Relaxed structures: P63/mmc MoSe2(0001) on P42/mnm MgF2(101)

8 cells of MoSe2(0001) on 3 of MgF2(101), with [1-100] along [10-1]; the film is strained by +3.9% and −4.2% in the plane and +0.5% along its normal. The learned potential PET-MAD placed the film on the substrate, for up to three pairs of terminations. DFT then relaxed up to 6 Å on each side of the interface, with the rest of the substrate held and the rest of the film rigid, and the same atoms of each slab alone.

The strained slab of P63/mmc MoSe2(0001) alone (32 Mo and 64 Se atoms), relaxed in r2SCAN+rVV10:
96
Lattice="0 5.495 0 -13.759 0 0 0 0 38.4" pbc="T T F"
Se -10.705 2.352 7.625
Se -7.265 2.352 7.625
Se -3.825 2.352 7.625
Se -0.386 2.353 7.625
Se -12.424 5.1 7.625
Se -8.985 5.1 7.625
Se -5.545 5.1 7.625
Se -2.105 5.1 7.625
Mo -12.424 1.469 9.28
Mo -8.985 1.469 9.28
Mo -5.545 1.469 9.28
Mo -2.105 1.469 9.28
Mo -10.705 4.216 9.28
Mo -7.265 4.216 9.28
Mo -3.825 4.216 9.28
Mo -0.386 4.216 9.28
Se -10.705 2.353 10.934
Se -7.265 2.352 10.934
Se -3.826 2.352 10.934
Se -0.385 2.353 10.934
Se -12.424 5.1 10.934
Se -8.985 5.1 10.934
Se -5.545 5.1 10.934
Se -2.105 5.1 10.934
Se -10.705 0.418 14.196
Se -7.265 0.418 14.196
Se -3.825 0.418 14.196
Se -0.386 0.418 14.196
Se -12.425 3.165 14.196
Se -8.985 3.165 14.196
Se -5.545 3.165 14.196
Se -2.105 3.165 14.196
Mo -12.425 1.304 15.857
Mo -8.985 1.304 15.857
Mo -5.545 1.304 15.857
Mo -2.106 1.304 15.857
Mo -10.705 4.052 15.857
Mo -7.265 4.052 15.857
Mo -3.826 4.052 15.857
Mo -0.386 4.052 15.857
Se -10.705 0.418 17.518
Se -7.265 0.418 17.518
Se -3.825 0.418 17.518
Se -0.386 0.418 17.518
Se -12.425 3.165 17.518
Se -8.985 3.165 17.518
Se -5.545 3.165 17.518
Se -2.105 3.165 17.518
Se -12.426 1.316 20.797
Se -8.986 1.316 20.797
Se -5.547 1.316 20.797
Se -2.107 1.316 20.797
Se -10.706 4.064 20.797
Se -7.267 4.064 20.797
Se -3.827 4.064 20.797
Se -0.387 4.064 20.797
Mo -10.707 0.43 22.458
Mo -7.267 0.43 22.458
Mo -3.827 0.43 22.458
Mo -0.387 0.43 22.458
Mo -12.427 3.178 22.458
Mo -8.987 3.178 22.458
Mo -5.547 3.178 22.458
Mo -2.107 3.178 22.458
Se -12.427 1.316 24.118
Se -8.987 1.316 24.118
Se -5.547 1.316 24.118
Se -2.107 1.316 24.118
Se -10.707 4.064 24.118
Se -7.267 4.064 24.118
Se -3.827 4.064 24.118
Se -0.387 4.064 24.118
Se -10.704 0.401 27.449
Se -7.264 0.401 27.449
Se -3.824 0.401 27.449
Se -0.384 0.401 27.449
Se -12.423 3.148 27.449
Se -8.984 3.148 27.449
Se -5.544 3.148 27.449
Se -2.104 3.148 27.449
Mo -12.423 1.286 29.1
Mo -8.983 1.286 29.1
Mo -5.543 1.286 29.1
Mo -2.103 1.286 29.1
Mo -10.703 4.033 29.1
Mo -7.263 4.033 29.1
Mo -3.823 4.033 29.1
Mo -0.383 4.033 29.1
Se -10.701 0.402 30.756
Se -7.261 0.402 30.756
Se -3.821 0.402 30.756
Se -0.381 0.402 30.756
Se -12.42 3.149 30.756
Se -8.981 3.149 30.756
Se -5.541 3.149 30.756
Se -2.101 3.149 30.756
